Relaxed point defects in MgGeO3 (Cmcm)

Each is one defect in a periodic cell, named by the atoms that it adds and removes. Nearby atoms may have rearranged, and its site needn't be the most stable one. Unless it was free, the lattice is the bulk crystal's, which may come from another functional.

One interstitial H atom (Ge24HMg24O72, charge -1), loosely relaxed in r2SCAN:
121
Lattice="8.4284 0 -6.9308 8.4284 0 6.9308 0 -9.3411 -6.9308" pbc="T T T"
O 7.019 -8.098 -10.813
O 9.835 -8.108 -10.822
Ge 8.42 -9.31 -10.381
Ge 11.25 -9.31 -10.381
O 8.427 -5.895 -9.966
O 2.814 -8.56 -8.651
O 5.634 -8.526 -8.67
O 8.436 -8.528 -8.657
O 11.233 -8.528 -8.657
Mg 4.211 -7.089 -8.713
Mg 7.026 -7.061 -8.702
Mg 12.644 -7.062 -8.7
Mg 9.835 -7.043 -8.561
O 9.833 -3.869 -8.597
Mg 8.39 -2.471 -8.532
O 5.594 -5.909 -7.383
O 8.433 -5.853 -7.332
O 11.229 -5.849 -7.328
Ge 6.956 -4.662 -6.957
Ge 2.819 -9.328 -6.921
Ge 5.633 -9.3 -6.934
Ge 14.038 -9.303 -6.933
Ge 16.852 -9.328 -6.92
Ge 9.827 -4.652 -6.843
O 5.489 -3.439 -6.552
O 8.052 -3.297 -6.624
O 11.624 -3.286 -6.625
O 1.406 -8.101 -6.501
O 4.22 -8.082 -6.493
O 7.042 -8.1 -6.499
O 9.835 -8.13 -6.507
O 12.628 -8.1 -6.499
O 15.451 -8.083 -6.494
H 9.848 -3.691 -5.73
Mg 7.009 -2.249 -5.27
Mg 8.389 -6.973 -5.177
Mg 11.275 -6.972 -5.182
Mg 2.797 -6.91 -5.206
Mg 5.594 -6.909 -5.175
Mg 14.072 -6.909 -5.175
O 1.405 -5.452 -5.189
O 4.195 -5.46 -5.216
O 7.004 -5.473 -5.216
O 12.661 -5.472 -5.215
O 8.408 -0.758 -5.183
O 9.831 -5.684 -5.098
Mg 9.836 -2.138 -4.987
O 9.835 -8.164 -3.856
O 4.223 -8.098 -3.881
O 7.037 -8.13 -3.881
O 12.632 -8.13 -3.881
O 8.446 -3.476 -3.914
O 11.222 -3.475 -3.911
O 2.797 -3.448 -3.896
O 5.642 -3.437 -3.949
O 14.026 -3.437 -3.948
Ge 4.223 -4.66 -3.502
Ge 7.027 -4.672 -3.499
Ge 9.834 -4.736 -3.492
Ge 12.641 -4.672 -3.499
Ge 15.445 -4.659 -3.502
Ge 5.616 -0.007 -3.464
Ge 1.405 -4.667 -3.432
O 5.618 -5.911 -3.083
O 14.05 -5.91 -3.084
O 9.835 -1.223 -3.052
O 2.812 -5.896 -3.034
O 8.391 -5.926 -3.012
O 11.277 -5.926 -3.013
O 4.228 -1.241 -3.038
O 7.033 -1.217 -3.03
O 12.637 -1.217 -3.031
Mg 7.03 -7.089 -1.781
Mg 9.834 -7.107 -1.756
O 4.282 -3.909 -1.808
O 7.045 -3.891 -1.771
O 9.833 -3.912 -1.755
O 12.622 -3.891 -1.771
O 15.384 -3.908 -1.807
O 8.426 -8.561 -1.721
O 5.608 -8.527 -1.739
Mg 5.643 -2.426 -1.719
Mg 8.44 -2.445 -1.735
Mg 11.227 -2.445 -1.737
Mg 14.023 -2.426 -1.722
Mg 2.849 -2.472 -1.599
O 5.643 -5.909 -0.451
O 8.446 -5.914 -0.419
O 11.221 -5.914 -0.419
O 1.406 -1.225 -0.383
O 4.263 -1.155 -0.442
O 7.037 -1.21 -0.426
O 9.835 -1.231 -0.447
O 12.633 -1.21 -0.426
O 15.41 -1.16 -0.44
Ge 4.28 -4.659 -0.025
Ge 7.064 -4.679 -0.03
Ge 9.833 -4.676 -0.004
Ge 12.602 -4.678 -0.03
Ge 8.436 -0.008 -0.001
Ge 11.235 -0.009 -0.001
O 5.754 -3.439 0.378
O 8.458 -3.438 0.399
O 11.21 -3.438 0.399
Mg 8.441 -6.91 1.728
O 7.044 -5.46 1.715
Mg 7.022 -2.256 1.687
Mg 12.648 -2.256 1.691
Mg 4.236 -2.246 1.662
O 2.835 -0.757 1.747
O 5.631 -0.774 1.73
O 8.436 -0.808 1.735
O 11.233 -0.808 1.735
O 14.041 -0.775 1.73
Mg 9.835 -2.28 1.767
O 8.442 -3.448 3.034
Ge 5.625 -0.007 3.467
Ge 8.436 -0.044 3.488
Ge 11.233 -0.043 3.488
O 9.835 -1.263 3.916
O 7.012 -1.242 3.894

One interstitial H atom (Ge48HMg48O144, charge +1), relaxed in r2SCAN:
241
Lattice="0 0 -13.8616 8.4284 9.3411 -6.9308 8.4284 -9.3411 -6.9308" pbc="T T T"
O 15.449 1.242 -24.663
Ge 14.043 -0.008 -24.265
O 12.637 -1.237 -23.844
O 15.453 -1.225 -23.84
O 12.636 -3.887 -22.525
Mg 11.235 -2.422 -22.527
Mg 14.043 -2.426 -22.527
O 11.227 0.782 -22.525
O 14.006 0.757 -22.523
Mg 12.611 2.245 -22.528
O 11.227 -5.901 -21.201
O 9.831 -1.232 -21.209
O 12.635 -1.239 -21.206
O 15.451 -1.229 -21.211
O 11.238 3.438 -21.214
Ge 9.835 -4.664 -20.792
Ge 11.235 0.003 -20.792
Ge 14.038 -0.014 -20.783
Ge 9.83 4.67 -20.791
Ge 12.631 4.671 -20.794
O 8.428 -3.444 -20.367
O 11.23 -3.443 -20.367
O 9.833 1.234 -20.372
O 12.643 1.231 -20.373
O 15.449 1.238 -20.387
O 8.428 5.903 -20.373
O 11.234 5.901 -20.372
Mg 8.428 -6.95 -19.233
Mg 7.022 -2.22 -19.088
Mg 9.835 -2.221 -19.088
Mg 12.644 -2.244 -19.064
O 8.428 -0.777 -19.062
O 11.242 -0.779 -19.06
O 14.051 -0.788 -19.055
Mg 8.428 2.426 -19.058
Mg 11.238 2.424 -19.056
Mg 14.046 2.421 -19.066
O 7.022 3.885 -19.06
O 9.835 3.885 -19.06
O 12.647 3.885 -19.062
Mg 7.026 7.092 -19.056
Mg 9.831 7.092 -19.056
O 8.428 8.558 -19.064
O 7.049 -5.468 -19.034
O 9.807 -5.468 -19.035
O 5.596 -3.417 -17.761
O 11.26 -3.418 -17.762
O 8.428 -3.446 -17.747
O 7.023 1.235 -17.746
O 9.835 1.235 -17.746
O 12.647 1.234 -17.746
O 15.457 1.228 -17.747
O 5.616 5.902 -17.746
O 8.429 5.903 -17.746
O 11.241 5.903 -17.746
Ge 6.975 -4.619 -17.352
Ge 9.882 -4.62 -17.353
Ge 8.428 -9.33 -17.334
Ge 5.619 0.004 -17.327
Ge 8.429 0.007 -17.328
Ge 11.238 0.004 -17.328
Ge 14.045 0 -17.324
Ge 7.023 4.671 -17.326
Ge 9.833 4.671 -17.327
O 5.622 -5.883 -16.903
O 11.234 -5.884 -16.904
O 4.214 -1.227 -16.904
O 7.025 -1.228 -16.911
O 9.832 -1.229 -16.911
O 12.643 -1.227 -16.904
O 15.449 -1.233 -16.904
O 5.615 3.441 -16.907
O 8.428 3.442 -16.907
O 11.241 3.441 -16.907
O 8.428 -5.828 -16.767
H 8.428 -5.614 -15.696
O 8.428 -8.55 -15.591
O 4.215 -3.879 -15.594
O 7.016 -3.862 -15.599
O 9.841 -3.863 -15.6
O 12.641 -3.879 -15.594
Mg 2.805 -2.423 -15.594
Mg 5.608 -2.398 -15.582
Mg 8.428 -2.399 -15.601
Mg 11.249 -2.399 -15.583
Mg 14.052 -2.424 -15.594
O 2.808 0.789 -15.594
O 5.62 0.788 -15.594
O 8.429 0.788 -15.594
O 11.237 0.788 -15.594
O 14.049 0.789 -15.594
Mg 4.218 2.247 -15.594
Mg 7.025 2.249 -15.595
Mg 9.832 2.249 -15.594
Mg 12.638 2.247 -15.594
O 7.022 5.458 -15.594
O 9.835 5.458 -15.594
Mg 8.429 6.918 -15.6
Mg 6.942 -7.188 -15.547
Mg 9.915 -7.188 -15.545
O 8.428 -5.843 -14.4
O 5.624 -5.892 -14.286
O 11.232 -5.892 -14.286
O 1.41 -1.234 -14.286
O 4.216 -1.227 -14.282
O 7.023 -1.228 -14.28
O 9.833 -1.228 -14.279
O 12.641 -1.227 -14.282
O 15.448 -1.234 -14.286
O 5.615 3.441 -14.281
O 8.429 3.442 -14.282
O 11.242 3.441 -14.281
Ge 2.812 0.001 -13.863
Ge 5.619 0.007 -13.859
Ge 8.428 0.005 -13.861
Ge 11.238 0.006 -13.859
Ge 14.045 0.001 -13.864
Ge 4.214 4.67 -13.86
Ge 7.023 4.672 -13.862
Ge 9.833 4.672 -13.862
Ge 8.428 9.338 -13.856
Ge 6.994 -4.637 -13.846
Ge 9.862 -4.637 -13.846
O 5.606 -3.427 -13.435
O 8.428 -3.445 -13.445
O 11.25 -3.428 -13.435
O 1.399 1.227 -13.445
O 4.209 1.234 -13.441
O 7.023 1.235 -13.442
O 9.833 1.235 -13.441
O 12.647 1.234 -13.441
O 15.458 1.227 -13.445
O 5.615 5.902 -13.441
O 8.428 5.903 -13.441
O 11.241 5.902 -13.441
O 7.043 -5.467 -12.147
O 9.813 -5.468 -12.148
Mg 4.212 -2.244 -12.124
Mg 7.022 -2.228 -12.109
Mg 9.835 -2.228 -12.109
Mg 12.645 -2.244 -12.125
O 2.806 -0.785 -12.133
O 5.616 -0.78 -12.129
O 8.428 -0.78 -12.129
O 11.241 -0.781 -12.129
O 14.051 -0.785 -12.133
Mg 2.808 2.422 -12.109
Mg 5.619 2.424 -12.132
Mg 8.428 2.425 -12.131
Mg 11.238 2.424 -12.131
Mg 14.049 2.422 -12.109
O 4.209 3.886 -12.125
O 7.022 3.885 -12.129
O 9.835 3.885 -12.129
O 12.648 3.886 -12.125
Mg 7.025 7.088 -12.129
Mg 9.831 7.089 -12.129
O 8.428 8.556 -12.126
Mg 8.428 -6.946 -12.002
O 5.625 -3.443 -10.82
O 8.428 -3.444 -10.822
O 11.232 -3.443 -10.821
O 1.408 1.242 -10.801
O 4.213 1.233 -10.813
O 7.023 1.233 -10.817
O 9.834 1.233 -10.817
O 12.644 1.233 -10.813
O 5.626 5.901 -10.815
O 8.428 5.903 -10.814
O 11.231 5.901 -10.815
Ge 4.215 -4.67 -10.397
Ge 7.023 -4.666 -10.397
Ge 9.834 -4.667 -10.399
Ge 2.813 -0.008 -10.404
Ge 5.621 0.001 -10.396
Ge 8.428 0.005 -10.396
Ge 11.236 0.001 -10.396
Ge 4.231 4.673 -10.393
Ge 7.029 4.669 -10.396
Ge 9.828 4.669 -10.397
Ge 12.625 4.673 -10.393
Ge 8.428 9.325 -10.387
O 5.628 -5.901 -9.982
O 8.428 -5.905 -9.981
O 11.229 -5.901 -9.983
O 1.403 -1.225 -9.978
O 4.219 -1.237 -9.982
O 7.026 -1.232 -9.979
O 9.831 -1.233 -9.979
O 5.621 3.438 -9.974
O 8.428 3.437 -9.976
O 11.235 3.438 -9.974
O 8.429 -8.555 -8.665
Mg 7.019 -7.095 -8.667
Mg 9.838 -7.095 -8.668
O 4.221 -3.887 -8.663
O 7.029 -3.885 -8.664
O 9.828 -3.886 -8.664
Mg 2.814 -2.426 -8.666
Mg 5.622 -2.422 -8.665
Mg 8.429 -2.417 -8.666
O 2.851 0.756 -8.661
O 5.63 0.783 -8.664
O 8.429 0.787 -8.664
Mg 4.245 2.244 -8.667
Mg 7.031 2.248 -8.663
Mg 9.826 2.249 -8.663
O 7.023 5.452 -8.663
O 9.834 5.452 -8.663
Mg 8.429 6.906 -8.665
O 5.619 3.438 -7.353
O 8.428 3.438 -7.351
O 5.63 -5.9 -7.339
O 8.428 -5.905 -7.341
O 1.406 -1.229 -7.349
O 4.223 -1.239 -7.345
O 7.027 -1.232 -7.348
Ge 4.215 -4.671 -6.929
Ge 7.022 -4.664 -6.931
Ge 2.819 -0.014 -6.92
Ge 5.622 0.003 -6.931
Ge 8.429 0.007 -6.933
Ge 4.226 4.671 -6.933
Ge 7.027 4.67 -6.93
Ge 8.429 9.32 -6.943
O 5.626 -3.443 -6.506
O 1.407 1.238 -6.525
O 4.213 1.231 -6.511
O 7.023 1.234 -6.511
O 5.622 5.901 -6.511
Mg 4.213 -2.244 -5.202
O 2.806 -0.788 -5.193
O 5.615 -0.778 -5.198
Mg 2.811 2.421 -5.205
Mg 5.619 2.424 -5.195
O 4.21 3.885 -5.201
O 1.4 1.228 -3.886
O 4.21 1.234 -3.884
Ge 2.812 0 -3.462
Ge 4.213 4.67 -3.466
O 1.407 -1.233 -3.043
